Relaxed structures: P4/mmm CoPt(101) on P63/mmc Ti2AlN(0001)

2 cells of CoPt(101) on 3 of Ti2AlN(0001), with [11-1] along [1-100]; the film is strained by −2.4% and −3.6% in the plane and +3.3% along its normal. The learned potential PET-MAD placed the film on the substrate, for up to three pairs of terminations. DFT then relaxed up to 6 Å on each side of the interface, with the rest of the substrate held and the rest of the film rigid, and the same atoms of each slab alone.

The interface (6 Al, 12 Co, 6 N, 12 Pt and 12 Ti atoms), relaxed in r2SCAN+rVV10:
48
Lattice="0 5.1531 0 -4.4627 -2.5765 0 0 0 38.4" pbc="T T F"
Al -4.462 -0.862 6.874
Al -2.974 1.715 6.874
Al -1.486 4.291 6.874
Ti -1.488 0.858 9.102
Ti -2.975 3.434 9.102
Ti 0 3.434 9.102
N -2.976 0.001 10.273
N -0.001 0.001 10.273
N -1.489 2.577 10.273
Ti -1.488 -0.859 11.435
Ti -2.976 1.718 11.435
Ti -0.001 1.718 11.435
Al -2.975 -1.718 13.641
Al -1.488 0.859 13.641
Al 0 3.435 13.641
Ti -4.453 -0.864 15.857
Ti -2.976 1.704 15.865
Ti -1.474 4.3 15.864
N -2.966 0.01 17.029
N -4.461 2.563 17.037
N -1.48 2.569 16.979
Ti -2.969 -1.707 18.139
Ti -1.463 0.89 18.207
Ti -0.026 3.387 18.219
Pt -4.1 -1.127 20.298
Pt -1.839 2.72 20.309
Co -1.859 0.098 20.501
Co -4.06 1.45 20.535
Co -2.569 -1.119 22.615
Pt -0.324 0.191 22.649
Co -0.327 2.765 22.614
Pt -2.55 1.476 22.654
Pt -3.331 0.127 24.825
Pt -1.101 3.989 24.822
Co -1.099 1.412 24.869
Co -3.333 2.701 24.873
Pt -4.07 -1.157 27.044
Co -1.839 0.131 27.044
Co -4.07 1.419 27.044
Pt -1.839 2.708 27.044
Co -2.601 -1.188 29.283
Pt -0.369 0.1 29.283
Pt -2.601 1.388 29.283
Co -0.369 2.676 29.283
Pt -3.362 0.069 31.523
Co -1.131 1.357 31.523
Co -3.362 2.645 31.523
Pt -1.131 3.934 31.523

The strained slab of P4/mmm CoPt(101) alone (12 Co and 12 Pt atoms), relaxed in r2SCAN+rVV10:
24
Lattice="0 5.1531 0 -4.4627 -2.5765 0 0 0 25.6" pbc="T T F"
Pt -4.037 -1.107 7.274
Pt -1.807 2.759 7.274
Co -1.824 0.151 7.363
Co -4.058 1.436 7.387
Co -0.347 2.71 9.448
Co -2.58 -1.158 9.462
Pt -0.344 0.144 9.536
Pt -2.571 1.429 9.536
Pt -3.343 0.099 11.703
Co -1.113 1.383 11.735
Co -3.341 2.676 11.725
Pt -1.11 3.963 11.703
Pt -4.093 -1.202 13.92
Co -1.861 0.086 13.92
Co -4.093 1.374 13.92
Pt -1.861 2.663 13.92
Co -2.623 -1.233 16.16
Pt -0.392 0.055 16.16
Pt -2.623 1.343 16.16
Co -0.392 2.631 16.16
Pt -3.385 0.024 18.399
Co -1.153 1.312 18.399
Co -3.385 2.6 18.399
Pt -1.153 3.889 18.399
